Relaxed structures from a DFT study of the coincidence interface of Cu(111) with bcc Ta(110)

They can include metastable forms and reference structures, such as a clean host or a free molecule. Learned potentials proposed many of the starting structures, and made any amorphous part.

A slab (Cu56Ta40), relaxed in r2SCAN with the first 10 atoms held:
96
Lattice="7.5846 4.379 0 -2.5282 8.7579 0 0 0 28.4148" pbc="T T F"
Ta -0.632 2.189 22.416
Ta 2.655 3.065 22.416
Ta 5.941 3.941 22.416
Ta 0.379 4.817 22.416
Ta 3.666 5.693 22.416
Ta -1.896 6.568 22.416
Ta 1.391 7.444 22.416
Ta 4.677 8.32 22.416
Ta -0.885 9.196 22.416
Ta 2.402 10.072 22.416
Cu -0.323 6.922 7.019
Cu 2.204 6.913 7.044
Cu 0.935 9.12 7.023
Cu 3.476 9.115 7.029
Cu 4.73 11.31 7.029
Cu -0.348 2.522 7.101
Cu 2.175 2.537 7.104
Cu 0.926 4.712 7.071
Cu 3.44 4.721 7.116
Cu 5.967 4.726 7.088
Cu 4.718 6.908 7.099
Cu -1.606 9.117 7.061
Cu 5.994 9.1 7.053
Cu 2.184 11.306 7.054
Cu 2.218 8.395 9.042
Cu -0.33 3.975 9.116
Cu 4.711 4.003 9.146
Cu -1.582 6.206 9.054
Cu 0.945 6.178 9.062
Cu -0.321 8.402 9.051
Cu 4.733 8.383 9.106
Cu 0.93 10.584 9.1
Cu 3.469 10.595 9.056
Cu 4.714 12.774 9.104
Cu 0.915 1.803 9.172
Cu 2.174 3.985 9.181
Cu 3.449 6.182 9.152
Cu 5.98 6.176 9.162
Cu 0.966 7.645 11.035
Cu -0.319 5.427 11.082
Cu -1.581 7.711 11.086
Cu 2.229 9.863 11.089
Cu 4.721 9.895 11.094
Cu 3.487 3.291 11.235
Cu 2.174 5.436 11.238
Cu 4.731 5.471 11.24
Cu 5.991 7.639 11.192
Cu 3.442 7.662 11.16
Cu -0.295 9.873 11.178
Cu 3.478 12.052 11.187
Cu 0.927 3.24 11.31
Cu 7.262 5.454 11.292
Cu -0.317 6.923 12.983
Cu 1.042 9.027 13.088
Cu 5.907 9.214 13.108
Cu 3.487 9.154 13.21
Cu 4.863 11.439 13.244
Cu 3.49 4.838 13.341
Cu 2.101 6.87 13.294
Cu 4.64 7.037 13.258
Cu 2.292 11.216 13.251
Cu -0.474 2.483 13.424
Cu 2.364 2.652 13.386
Cu 0.763 4.674 13.395
Cu 5.96 4.665 13.37
Cu -1.384 9.237 13.355
Ta -0.229 7.024 15.514
Ta 0.996 2.61 15.628
Ta 4.298 3.528 15.596
Ta -1.223 4.358 15.57
Ta 7.54 4.364 15.606
Ta 2.036 5.242 15.615
Ta 5.323 6.124 15.607
Ta 3.036 7.875 15.569
Ta 0.753 9.682 15.551
Ta 4.02 10.499 15.558
Ta -1.89 6.559 17.831
Ta 1.384 7.454 17.841
Ta 4.675 8.315 17.849
Ta 2.405 10.078 17.85
Ta -0.626 2.189 17.892
Ta 2.649 3.062 17.884
Ta 5.948 3.939 17.879
Ta 0.379 4.824 17.874
Ta 3.659 5.693 17.878
Ta -0.884 9.187 17.861
Ta 1.012 2.625 20.211
Ta 4.301 3.501 20.202
Ta 2.02 5.256 20.202
Ta 5.308 6.132 20.205
Ta -0.253 7.008 20.183
Ta 3.031 7.884 20.19
Ta -2.525 8.754 20.2
Ta 6.318 8.761 20.193
Ta 0.762 9.632 20.191
Ta 4.047 10.507 20.188

A slab (Cu56Ta40), relaxed in r2SCAN with the first 10 atoms held:
96
Lattice="7.5846 4.379 0 -2.5282 8.7579 0 0 0 28.4148" pbc="T T F"
Ta -0.632 2.189 22.416
Ta 2.655 3.065 22.416
Ta 5.941 3.941 22.416
Ta 0.379 4.817 22.416
Ta 3.666 5.693 22.416
Ta -1.896 6.568 22.416
Ta 1.391 7.444 22.416
Ta 4.677 8.32 22.416
Ta -0.885 9.196 22.416
Ta 2.402 10.072 22.416
Cu 0.795 0.519 7.047
Cu 4.586 2.708 7.042
Cu -0.457 7.074 7.031
Cu 0.806 9.275 7.019
Cu 3.341 9.268 7.038
Cu 4.602 11.466 7.03
Cu -0.484 2.685 7.102
Cu 2.045 2.699 7.09
Cu 0.789 4.867 7.086
Cu 3.305 4.88 7.115
Cu 5.836 4.89 7.075
Cu 2.065 7.066 7.056
Cu 4.578 7.066 7.111
Cu 5.856 9.255 7.075
Cu 2.082 8.54 9.05
Cu -0.451 8.556 9.046
Cu 0.784 1.968 9.149
Cu 3.332 1.986 9.079
Cu -0.468 4.133 9.14
Cu 4.581 4.164 9.128
Cu 7.115 4.178 9.081
Cu 0.807 6.324 9.082
Cu -1.716 6.356 9.075
Cu 4.592 8.534 9.129
Cu 3.343 10.749 9.051
Cu 2.042 4.141 9.185
Cu 3.309 6.333 9.166
Cu 5.844 6.339 9.161
Cu 0.823 7.781 11.044
Cu 2.096 1.282 11.135
Cu 5.878 3.454 11.146
Cu -0.458 5.583 11.128
Cu -1.722 7.869 11.077
Cu 2.098 10.008 11.065
Cu 4.582 10.035 11.122
Cu 3.363 3.45 11.218
Cu 4.606 5.63 11.239
Cu 3.305 7.799 11.191
Cu 5.859 7.803 11.22
Cu 0.803 3.402 11.317
Cu 2.046 5.585 11.272
Cu 7.132 5.624 11.254
Cu -0.499 7.112 13.015
Cu 0.87 9.198 13.029
Cu 3.3 9.263 13.236
Cu 5.752 9.375 13.18
Cu 2.181 11.363 13.192
Cu 4.688 11.57 13.213
Cu 0.989 0.649 13.302
Cu 5.885 4.818 13.332
Cu 1.936 7.019 13.344
Cu 4.544 7.181 13.294
Cu -0.561 2.64 13.415
Cu 2.27 2.808 13.38
Cu 0.636 4.835 13.421
Cu 3.418 4.99 13.356
Ta -0.205 7.012 15.532
Ta 0.769 9.687 15.529
Ta 0.974 2.606 15.624
Ta 4.295 3.546 15.581
Ta -1.229 4.368 15.593
Ta 7.535 4.362 15.586
Ta 2.022 5.236 15.624
Ta 5.316 6.141 15.609
Ta 3.038 7.87 15.589
Ta 4.023 10.496 15.553
Ta -1.893 6.562 17.831
Ta -0.881 9.188 17.845
Ta 2.4 10.082 17.844
Ta -0.627 2.187 17.891
Ta 2.65 3.059 17.877
Ta 5.946 3.942 17.869
Ta 0.381 4.823 17.886
Ta 3.657 5.693 17.883
Ta 1.384 7.455 17.854
Ta 4.672 8.319 17.86
Ta 1.012 2.624 20.209
Ta 4.302 3.501 20.198
Ta 2.02 5.255 20.208
Ta 5.309 6.131 20.206
Ta -0.255 7.01 20.185
Ta 3.03 7.884 20.194
Ta -2.526 8.753 20.195
Ta 6.317 8.762 20.198
Ta 0.76 9.634 20.186
Ta 4.045 10.509 20.187

A slab (Cu57Ta40), relaxed in r2SCAN with the first 10 atoms held:
97
Lattice="7.5846 4.379 0 -2.5282 8.7579 0 0 0 28.4148" pbc="T T F"
Ta -0.632 2.189 22.416
Ta 2.655 3.065 22.416
Ta 5.941 3.941 22.416
Ta 0.379 4.817 22.416
Ta 3.666 5.693 22.416
Ta -1.896 6.568 22.416
Ta 1.391 7.444 22.416
Ta 4.677 8.32 22.416
Ta -0.885 9.196 22.416
Ta 2.402 10.072 22.416
Cu 0.427 0.548 6.896
Cu 1.681 2.736 6.942
Cu 4.222 2.74 6.911
Cu 5.46 4.925 6.924
Cu -0.841 7.089 6.928
Cu 0.429 9.299 6.896
Cu 2.952 9.295 6.944
Cu 4.233 11.486 6.908
Cu 0.405 4.891 6.999
Cu 2.926 4.913 7.003
Cu 1.67 7.092 6.968
Cu 4.175 7.105 6.982
Cu 6.719 7.103 6.959
Cu 5.466 9.275 6.989
Cu 2.972 2.021 8.927
Cu 6.749 4.208 8.923
Cu -0.829 8.57 8.916
Cu 2.989 10.784 8.94
Cu 0.415 2.011 8.966
Cu 4.215 4.2 8.995
Cu 0.412 6.336 9.007
Cu 5.43 6.389 8.978
Cu 1.687 8.561 8.963
Cu 5.495 10.74 8.986
Cu -0.855 4.154 9.066
Cu 1.667 4.172 9.081
Cu 2.906 6.37 9.069
Cu 4.187 8.562 9.05
Cu 1.731 1.298 10.929
Cu -2.095 7.85 10.947
Cu 1.764 10.056 10.92
Cu 5.516 3.503 11.023
Cu 6.681 5.704 10.952
Cu 0.422 7.775 10.968
Cu 2.994 3.465 11.078
Cu -0.828 5.603 11.113
Cu 4.203 5.664 11.092
Cu 2.91 7.839 11.15
Cu 5.467 7.838 11.133
Cu 4.227 10.045 11.074
Cu 0.433 3.425 11.219
Cu 1.671 5.622 11.207
Cu 0.328 0.665 12.817
Cu 0.594 9.258 12.811
Cu 4.327 2.652 13.071
Cu -0.898 7.137 13.064
Cu 4.259 11.57 13.113
Cu 1.879 2.703 13.218
Cu 3.049 4.913 13.212
Cu 5.49 4.904 13.188
Cu 4.223 7.123 13.191
Cu 2.994 9.294 13.232
Cu 5.439 9.344 13.185
Cu 0.41 4.887 13.396
Cu 1.64 7.088 13.367
Cu 6.742 7.109 13.35
Cu -0.832 9.131 14.547
Ta 4.311 3.65 15.499
Ta 7.15 4.34 15.531
Ta 1.238 9.758 15.514
Ta 4.043 10.425 15.51
Ta 0.88 2.624 15.623
Ta -1.237 4.4 15.586
Ta 1.974 5.191 15.594
Ta 5.247 6.242 15.565
Ta -0.14 6.92 15.612
Ta 3.068 7.789 15.577
Ta -0.878 9.19 17.7
Ta 2.667 3.038 17.818
Ta 5.673 10.964 17.823
Ta 5.894 3.955 17.912
Ta 0.38 4.811 17.881
Ta 3.63 5.687 17.898
Ta 6.941 6.556 17.882
Ta 1.402 7.456 17.869
Ta 4.696 8.325 17.897
Ta 2.456 10.077 17.913
Ta 1.017 2.621 20.183
Ta 4.29 3.502 20.194
Ta -1.254 4.381 20.205
Ta 2.011 5.25 20.206
Ta 5.315 6.132 20.211
Ta -0.258 7.013 20.177
Ta 3.024 7.88 20.208
Ta -2.513 8.76 20.171
Ta 0.744 9.634 20.168
Ta 4.055 10.513 20.194

A periodic cell (Cu98Ta40), relaxed in r2SCAN with the first 24 atoms held:
138
Lattice="7.5846 4.379 0 -2.5282 8.7579 0 0.9129 1.7468 23.9855" pbc="T T T"
Cu 1.357 2.702 1.039
Cu 0.472 9.446 1.037
Cu 0.195 0.514 1.053
Cu 4.181 2.884 1.053
Cu 2.641 4.868 1.127
Cu 5.308 5.077 1.136
Cu -0.829 7.261 1.115
Cu 4.114 11.455 1.12
Cu 3.991 7.097 1.224
Cu 2.902 9.242 1.241
Cu 5.376 9.407 1.217
Cu 6.476 7.274 1.272
Cu 0.199 5.022 1.435
Cu 1.569 7.097 1.421
Ta 0.338 3.872 22.85
Ta 3.619 4.77 22.804
Ta 6.896 5.652 22.817
Ta -0.975 8.268 22.839
Ta 0.043 10.903 22.799
Ta 3.338 11.817 22.835
Ta 1.357 6.507 22.911
Ta 4.634 7.392 22.852
Ta 2.33 9.189 22.9
Ta 5.619 10.016 22.885
Cu 2.818 2.094 3.139
Cu 0.26 2.048 3.215
Cu 6.599 4.242 3.196
Cu 4.074 4.252 3.205
Cu -0.961 8.676 3.177
Cu 2.817 10.819 3.219
Cu 1.532 4.214 3.304
Cu 5.32 6.424 3.309
Cu 4.085 8.605 3.317
Cu 1.543 8.653 3.309
Cu 5.361 10.844 3.257
Cu -1.02 4.246 3.396
Cu 2.814 6.387 3.358
Cu 0.256 6.465 3.404
Cu 1.575 1.35 5.271
Cu 2.836 3.524 5.303
Cu 5.362 3.527 5.289
Cu 6.625 5.708 5.313
Cu 1.555 10.107 5.314
Cu 4.074 10.091 5.33
Cu 5.359 12.295 5.294
Cu 0.287 3.509 5.36
Cu -1.006 5.712 5.408
Cu 1.535 5.696 5.392
Cu 4.083 5.696 5.363
Cu 0.273 7.921 5.375
Cu 2.797 7.891 5.372
Cu 5.319 7.884 5.4
Cu 0.321 0.606 7.359
Cu 1.579 2.794 7.371
Cu 4.106 2.794 7.368
Cu 0.274 4.971 7.439
Cu 2.821 4.976 7.407
Cu 5.369 4.98 7.375
Cu -0.984 7.166 7.442
Cu 1.537 7.157 7.445
Cu 4.063 7.157 7.444
Cu 6.614 7.165 7.407
Cu 2.814 9.345 7.412
Cu 0.3 9.364 7.401
Cu 4.099 11.544 7.373
Cu 5.322 9.346 7.456
Cu 0.322 2.067 9.417
Cu 4.108 4.256 9.421
Cu 0.318 10.818 9.441
Cu 2.841 10.788 9.438
Cu 4.12 12.997 9.408
Cu 1.558 4.255 9.452
Cu 0.281 6.424 9.524
Cu 2.806 6.427 9.512
Cu 5.357 6.443 9.453
Cu -0.959 8.618 9.484
Cu 1.559 8.601 9.499
Cu 4.067 8.601 9.544
Cu 6.603 8.623 9.5
Cu 5.339 10.794 9.521
Cu 6.659 5.704 11.423
Cu 2.856 12.239 11.41
Cu 0.32 3.528 11.508
Cu 2.828 3.566 11.454
Cu 4.113 5.74 11.508
Cu -0.972 10.106 11.497
Cu 1.57 10.052 11.503
Cu -0.955 5.711 11.616
Cu 1.569 5.701 11.612
Cu 0.299 7.89 11.594
Cu 5.384 7.906 11.596
Cu 4.075 10.036 11.639
Cu 5.337 12.246 11.559
Cu 2.825 7.859 11.678
Cu 5.434 4.915 13.378
Cu 1.535 11.599 13.391
Cu 6.746 7.052 13.546
Cu 1.65 2.862 13.587
Cu 0.206 9.464 13.571
Cu 5.32 13.687 13.602
Cu 0.335 4.877 13.685
Cu 3.006 5.091 13.682
Cu -0.998 7.256 13.689
Cu 3.946 11.453 13.707
Cu 1.466 7.073 13.769
Cu 4.292 7.256 13.771
Cu 2.647 9.27 13.782
Cu 5.453 9.442 13.753
Ta 0.961 1.706 15.914
Ta 1.942 4.33 15.948
Ta 5.248 5.242 15.885
Ta 6.259 7.872 15.948
Ta 1.75 11.314 15.897
Ta -0.302 6.088 15.982
Ta 2.959 6.953 15.997
Ta 0.733 8.682 15.965
Ta 4.01 9.58 15.999
Ta 5.029 12.215 15.961
Ta 0.327 3.896 18.238
Ta 3.618 4.763 18.207
Ta 6.895 5.654 18.199
Ta -0.938 8.271 18.247
Ta 0.079 10.893 18.197
Ta 3.358 11.781 18.223
Ta 1.341 6.518 18.281
Ta 4.621 7.393 18.262
Ta 2.356 9.15 18.275
Ta 5.632 10.025 18.279
Ta 0.957 1.707 20.518
Ta 1.968 4.339 20.535
Ta 5.247 5.215 20.521
Ta 1.706 11.341 20.525
Ta -0.305 6.08 20.603
Ta 2.971 6.97 20.588
Ta 6.262 7.837 20.564
Ta 0.704 8.711 20.578
Ta 3.984 9.597 20.597
Ta 5 12.22 20.55

A periodic cell (Cu97Ta40), relaxed in r2SCAN with the first 24 atoms held:
137
Lattice="7.5846 4.379 0 -2.5282 8.7579 0 0.9129 1.7468 23.9855" pbc="T T T"
Cu 1.357 2.702 1.039
Cu 0.472 9.446 1.037
Cu 0.195 0.514 1.053
Cu 4.181 2.884 1.053
Cu 2.641 4.868 1.127
Cu 5.308 5.077 1.136
Cu -0.829 7.261 1.115
Cu 4.114 11.455 1.12
Cu 3.991 7.097 1.224
Cu 2.902 9.242 1.241
Cu 5.376 9.407 1.217
Cu 6.476 7.274 1.272
Cu 0.199 5.022 1.435
Cu 1.569 7.097 1.421
Ta 0.338 3.872 22.85
Ta 3.619 4.77 22.804
Ta 6.896 5.652 22.817
Ta -0.975 8.268 22.839
Ta 0.043 10.903 22.799
Ta 3.338 11.817 22.835
Ta 1.357 6.507 22.911
Ta 4.634 7.392 22.852
Ta 2.33 9.189 22.9
Ta 5.619 10.016 22.885
Cu 0.277 2.037 3.224
Cu 2.835 2.083 3.151
Cu 4.089 4.24 3.216
Cu 6.615 4.23 3.204
Cu -0.943 8.665 3.186
Cu 2.833 10.808 3.23
Cu 1.548 4.205 3.312
Cu 5.337 6.412 3.316
Cu 1.562 8.644 3.322
Cu 4.102 8.594 3.322
Cu 5.38 10.832 3.263
Cu -1 4.233 3.406
Cu 2.83 6.378 3.365
Cu 0.276 6.454 3.418
Cu 1.606 1.331 5.29
Cu 2.865 3.504 5.326
Cu 5.392 3.505 5.308
Cu 6.653 5.685 5.326
Cu 1.588 10.089 5.337
Cu 4.108 10.069 5.344
Cu 5.391 12.272 5.306
Cu 0.321 3.488 5.379
Cu -0.969 5.688 5.424
Cu 1.569 5.677 5.414
Cu 4.112 5.673 5.377
Cu 0.308 7.904 5.394
Cu 2.83 7.873 5.389
Cu 5.351 7.861 5.41
Cu 1.625 2.764 7.408
Cu 2.866 4.946 7.443
Cu 5.408 4.948 7.398
Cu 6.658 7.132 7.424
Cu -2.166 9.332 7.374
Cu 0.346 9.341 7.434
Cu 2.862 9.319 7.438
Cu 1.62 11.525 7.405
Cu 4.144 11.51 7.394
Cu 0.328 4.939 7.471
Cu -0.933 7.135 7.454
Cu 1.586 7.136 7.473
Cu 4.109 7.126 7.459
Cu 5.375 9.31 7.47
Cu 0.371 2.022 9.444
Cu 4.167 12.956 9.428
Cu 1.63 4.208 9.514
Cu 4.16 4.219 9.473
Cu 0.349 6.387 9.549
Cu 2.864 6.395 9.543
Cu 5.409 6.402 9.476
Cu -0.908 8.58 9.498
Cu 1.618 8.583 9.542
Cu 6.675 8.575 9.529
Cu 5.406 10.747 9.524
Cu 0.38 10.787 9.501
Cu 2.896 10.753 9.479
Cu 4.132 8.559 9.554
Cu 6.706 5.648 11.456
Cu -0.907 10.064 11.517
Cu 2.9 12.186 11.465
Cu 0.409 3.46 11.564
Cu 2.956 3.502 11.58
Cu -0.882 5.653 11.627
Cu 4.179 5.692 11.557
Cu 0.359 7.848 11.605
Cu 5.459 7.854 11.617
Cu 4.135 9.982 11.631
Cu 1.641 10.052 11.613
Cu 5.382 12.189 11.55
Cu 1.644 5.635 11.657
Cu 2.88 7.812 11.69
Cu 5.486 4.803 13.43
Cu 1.837 2.823 13.642
Cu 6.816 6.979 13.593
Cu 0.261 9.405 13.563
Cu 5.389 13.631 13.575
Cu 0.359 4.793 13.716
Cu 3.089 5.007 13.733
Cu -0.991 7.186 13.662
Cu 5.451 9.388 13.745
Cu 3.873 11.359 13.682
Cu 1.467 6.996 13.788
Cu 4.354 7.169 13.774
Cu 2.684 9.159 13.782
Ta 1.675 11.375 15.674
Ta 0.948 1.734 15.892
Ta 5.232 5.278 15.896
Ta 4.976 12.238 15.905
Ta 1.899 4.368 15.96
Ta -0.335 6.115 15.979
Ta 2.958 6.982 15.992
Ta 6.242 7.9 15.954
Ta 0.726 8.712 15.951
Ta 3.98 9.625 15.985
Ta 0.079 10.919 18.142
Ta 0.308 3.912 18.242
Ta 3.597 4.786 18.199
Ta 6.886 5.668 18.193
Ta -0.96 8.295 18.221
Ta 3.316 11.803 18.158
Ta 1.325 6.545 18.276
Ta 4.603 7.419 18.261
Ta 2.336 9.177 18.252
Ta 5.609 10.053 18.27
Ta 0.952 1.714 20.508
Ta 1.96 4.345 20.528
Ta 5.242 5.218 20.513
Ta 1.697 11.353 20.501
Ta 4.991 12.23 20.536
Ta -0.315 6.093 20.598
Ta 2.963 6.979 20.594
Ta 6.253 7.845 20.563
Ta 0.695 8.725 20.561
Ta 3.97 9.613 20.582

A periodic cell (Cu97Ta40), relaxed in r2SCAN with the first 24 atoms held:
137
Lattice="7.5846 4.379 0 -2.5282 8.7579 0 0.9129 1.7468 23.9855" pbc="T T T"
Cu 1.357 2.702 1.039
Cu 0.472 9.446 1.037
Cu 0.195 0.514 1.053
Cu 4.181 2.884 1.053
Cu 2.641 4.868 1.127
Cu 5.308 5.077 1.136
Cu -0.829 7.261 1.115
Cu 4.114 11.455 1.12
Cu 3.991 7.097 1.224
Cu 2.902 9.242 1.241
Cu 5.376 9.407 1.217
Cu 6.476 7.274 1.272
Cu 0.199 5.022 1.435
Cu 1.569 7.097 1.421
Ta 0.338 3.872 22.85
Ta 3.619 4.77 22.804
Ta 6.896 5.652 22.817
Ta -0.975 8.268 22.839
Ta 0.043 10.903 22.799
Ta 3.338 11.817 22.835
Ta 1.357 6.507 22.911
Ta 4.634 7.392 22.852
Ta 2.33 9.189 22.9
Ta 5.619 10.016 22.885
Cu 0.3 2.053 3.225
Cu 2.856 2.098 3.151
Cu 6.639 4.246 3.209
Cu 4.112 4.255 3.215
Cu -0.921 8.681 3.186
Cu 2.856 10.824 3.232
Cu 1.573 4.223 3.311
Cu 5.363 6.426 3.317
Cu 4.128 8.612 3.32
Cu 1.583 8.659 3.322
Cu 5.404 10.85 3.261
Cu -0.976 4.248 3.405
Cu 2.856 6.397 3.362
Cu 0.301 6.47 3.417
Cu 1.644 1.356 5.293
Cu 2.908 3.53 5.324
Cu 5.431 3.531 5.315
Cu 6.696 5.712 5.333
Cu 1.626 10.116 5.34
Cu 4.149 10.102 5.342
Cu 5.431 12.301 5.313
Cu 0.365 3.518 5.374
Cu -0.924 5.722 5.417
Cu 1.618 5.711 5.405
Cu 4.16 5.703 5.374
Cu 0.349 7.933 5.396
Cu 2.874 7.907 5.384
Cu 5.399 7.892 5.406
Cu 1.682 2.802 7.405
Cu 0.4 4.991 7.45
Cu 2.934 4.986 7.429
Cu 5.468 4.983 7.407
Cu 4.177 7.173 7.444
Cu 6.726 7.175 7.42
Cu -2.112 9.367 7.394
Cu 0.399 9.379 7.439
Cu 2.92 9.37 7.441
Cu 1.674 11.557 7.415
Cu 4.198 11.554 7.41
Cu -0.873 7.179 7.459
Cu 1.653 7.185 7.466
Cu 5.439 9.364 7.451
Cu 0.456 2.061 9.453
Cu 4.232 4.242 9.479
Cu 1.719 4.263 9.485
Cu 2.96 6.446 9.508
Cu 0.435 6.459 9.536
Cu 5.5 6.45 9.457
Cu -0.83 8.626 9.523
Cu 1.692 8.647 9.544
Cu 4.222 8.633 9.515
Cu 6.76 8.653 9.479
Cu 0.441 10.822 9.513
Cu 2.963 10.816 9.515
Cu 5.483 10.819 9.526
Cu 4.233 12.999 9.475
Cu 0.483 3.542 11.48
Cu 4.296 5.687 11.497
Cu 6.801 5.715 11.483
Cu 5.583 7.926 11.537
Cu 2.965 3.514 11.606
Cu 1.723 5.7 11.591
Cu -0.769 5.755 11.606
Cu 3.011 7.903 11.592
Cu -0.797 10.074 11.587
Cu 4.258 10.088 11.62
Cu 2.984 12.291 11.576
Cu 5.513 12.269 11.621
Cu 0.487 7.945 11.672
Cu 1.73 10.128 11.665
Cu 0.433 2.187 13.501
Cu 3.136 6.316 13.515
Cu 5.579 6.464 13.572
Cu 4.469 8.554 13.648
Cu 4.239 13.138 13.624
Cu 4.157 4.168 13.67
Cu -0.383 4.425 13.664
Cu 5.625 10.737 13.745
Cu 3.138 10.953 13.726
Cu 0.771 6.63 13.765
Cu -0.871 8.59 13.788
Cu 2.033 8.766 13.778
Cu 0.358 10.757 13.765
Ta 1.908 4.335 15.673
Ta 0.936 1.672 15.927
Ta 5.183 5.184 15.904
Ta 2.913 6.995 15.928
Ta 6.213 7.817 15.891
Ta -0.409 6.064 15.988
Ta 0.635 8.692 15.991
Ta 3.938 9.599 15.974
Ta 1.671 11.321 15.966
Ta 4.946 12.194 15.965
Ta 3.537 4.77 18.147
Ta 0.305 3.885 18.155
Ta 6.851 5.64 18.199
Ta 1.294 6.508 18.241
Ta 4.588 7.39 18.218
Ta 0.03 10.9 18.216
Ta 3.313 11.773 18.243
Ta -0.974 8.263 18.266
Ta 2.303 9.136 18.271
Ta 5.599 10.006 18.27
Ta 0.934 1.71 20.514
Ta 1.944 4.34 20.502
Ta 5.22 5.215 20.515
Ta 6.24 7.832 20.545
Ta 1.683 11.342 20.531
Ta -0.322 6.067 20.588
Ta 2.954 6.962 20.557
Ta 0.688 8.702 20.595
Ta 3.966 9.589 20.586
Ta 4.982 12.217 20.558

A periodic cell (Cu97Ta40), relaxed in r2SCAN with the first 24 atoms held:
137
Lattice="7.5846 4.379 0 -2.5282 8.7579 0 0.9129 1.7468 23.9855" pbc="T T T"
Cu 1.357 2.702 1.039
Cu 0.472 9.446 1.037
Cu 0.195 0.514 1.053
Cu 4.181 2.884 1.053
Cu 2.641 4.868 1.127
Cu 5.308 5.077 1.136
Cu -0.829 7.261 1.115
Cu 4.114 11.455 1.12
Cu 3.991 7.097 1.224
Cu 2.902 9.242 1.241
Cu 5.376 9.407 1.217
Cu 6.476 7.274 1.272
Cu 0.199 5.022 1.435
Cu 1.569 7.097 1.421
Ta 0.338 3.872 22.85
Ta 3.619 4.77 22.804
Ta 6.896 5.652 22.817
Ta -0.975 8.268 22.839
Ta 0.043 10.903 22.799
Ta 3.338 11.817 22.835
Ta 1.357 6.507 22.911
Ta 4.634 7.392 22.852
Ta 2.33 9.189 22.9
Ta 5.619 10.016 22.885
Cu 0.276 2.036 3.224
Cu 2.834 2.082 3.151
Cu 4.088 4.239 3.216
Cu 6.614 4.229 3.204
Cu -0.945 8.664 3.187
Cu 2.832 10.807 3.23
Cu 1.547 4.204 3.312
Cu 5.336 6.411 3.316
Cu 1.561 8.643 3.322
Cu 4.101 8.593 3.322
Cu 5.379 10.831 3.263
Cu -1.001 4.232 3.406
Cu 2.828 6.377 3.365
Cu 0.275 6.453 3.418
Cu 1.603 1.329 5.29
Cu 2.862 3.502 5.326
Cu 5.389 3.503 5.308
Cu 6.651 5.683 5.326
Cu 1.585 10.087 5.338
Cu 4.105 10.068 5.344
Cu 5.388 12.271 5.307
Cu 0.318 3.486 5.379
Cu -0.972 5.687 5.425
Cu 1.567 5.675 5.414
Cu 4.109 5.672 5.378
Cu 0.305 7.902 5.394
Cu 2.827 7.871 5.389
Cu 5.349 7.859 5.41
Cu 1.621 2.762 7.409
Cu 2.862 4.944 7.444
Cu 5.404 4.946 7.399
Cu 6.654 7.13 7.425
Cu -2.17 9.33 7.375
Cu 0.342 9.338 7.435
Cu 2.858 9.317 7.439
Cu 1.616 11.522 7.405
Cu 4.14 11.508 7.394
Cu 0.325 4.937 7.471
Cu -0.937 7.133 7.454
Cu 1.582 7.134 7.473
Cu 4.105 7.124 7.459
Cu 5.371 9.308 7.47
Cu 0.367 2.02 9.445
Cu 4.162 12.954 9.429
Cu 1.626 4.206 9.514
Cu 4.155 4.217 9.473
Cu 0.345 6.385 9.549
Cu 2.859 6.393 9.543
Cu 5.405 6.4 9.477
Cu -0.913 8.577 9.498
Cu 1.613 8.581 9.542
Cu 6.67 8.573 9.529
Cu 5.401 10.744 9.524
Cu 0.375 10.785 9.501
Cu 2.892 10.75 9.48
Cu 4.128 8.557 9.554
Cu 6.702 5.645 11.457
Cu -0.911 10.061 11.518
Cu 2.895 12.183 11.466
Cu 0.404 3.457 11.564
Cu 2.952 3.499 11.58
Cu -0.887 5.65 11.627
Cu 4.175 5.69 11.558
Cu 0.355 7.845 11.605
Cu 5.454 7.852 11.616
Cu 1.636 10.049 11.613
Cu 4.13 9.98 11.631
Cu 5.377 12.186 11.551
Cu 1.64 5.633 11.657
Cu 2.876 7.809 11.69
Cu 5.482 4.799 13.431
Cu 1.832 2.821 13.642
Cu 6.812 6.976 13.593
Cu 0.257 9.401 13.563
Cu 5.385 13.628 13.575
Cu 0.355 4.791 13.717
Cu 3.085 5.005 13.733
Cu -0.996 7.182 13.662
Cu 5.447 9.384 13.745
Cu 3.871 11.357 13.682
Cu 1.464 6.995 13.788
Cu 4.35 7.166 13.773
Cu 2.681 9.158 13.782
Ta 1.676 11.375 15.673
Ta 0.946 1.734 15.892
Ta 5.232 5.278 15.896
Ta 4.975 12.238 15.906
Ta 1.898 4.367 15.961
Ta -0.335 6.115 15.98
Ta 2.956 6.982 15.992
Ta 6.241 7.9 15.954
Ta 0.727 8.713 15.953
Ta 3.978 9.625 15.985
Ta 0.079 10.918 18.142
Ta 0.307 3.911 18.242
Ta 3.596 4.785 18.2
Ta 6.885 5.667 18.194
Ta -0.961 8.294 18.222
Ta 3.315 11.802 18.157
Ta 1.324 6.544 18.277
Ta 4.602 7.418 18.26
Ta 2.336 9.175 18.253
Ta 5.609 10.053 18.27
Ta 0.952 1.714 20.508
Ta 1.96 4.345 20.528
Ta 5.242 5.218 20.513
Ta 1.697 11.353 20.501
Ta 4.99 12.23 20.536
Ta -0.316 6.094 20.598
Ta 2.963 6.979 20.593
Ta 6.252 7.845 20.563
Ta 0.694 8.725 20.562
Ta 3.97 9.613 20.583
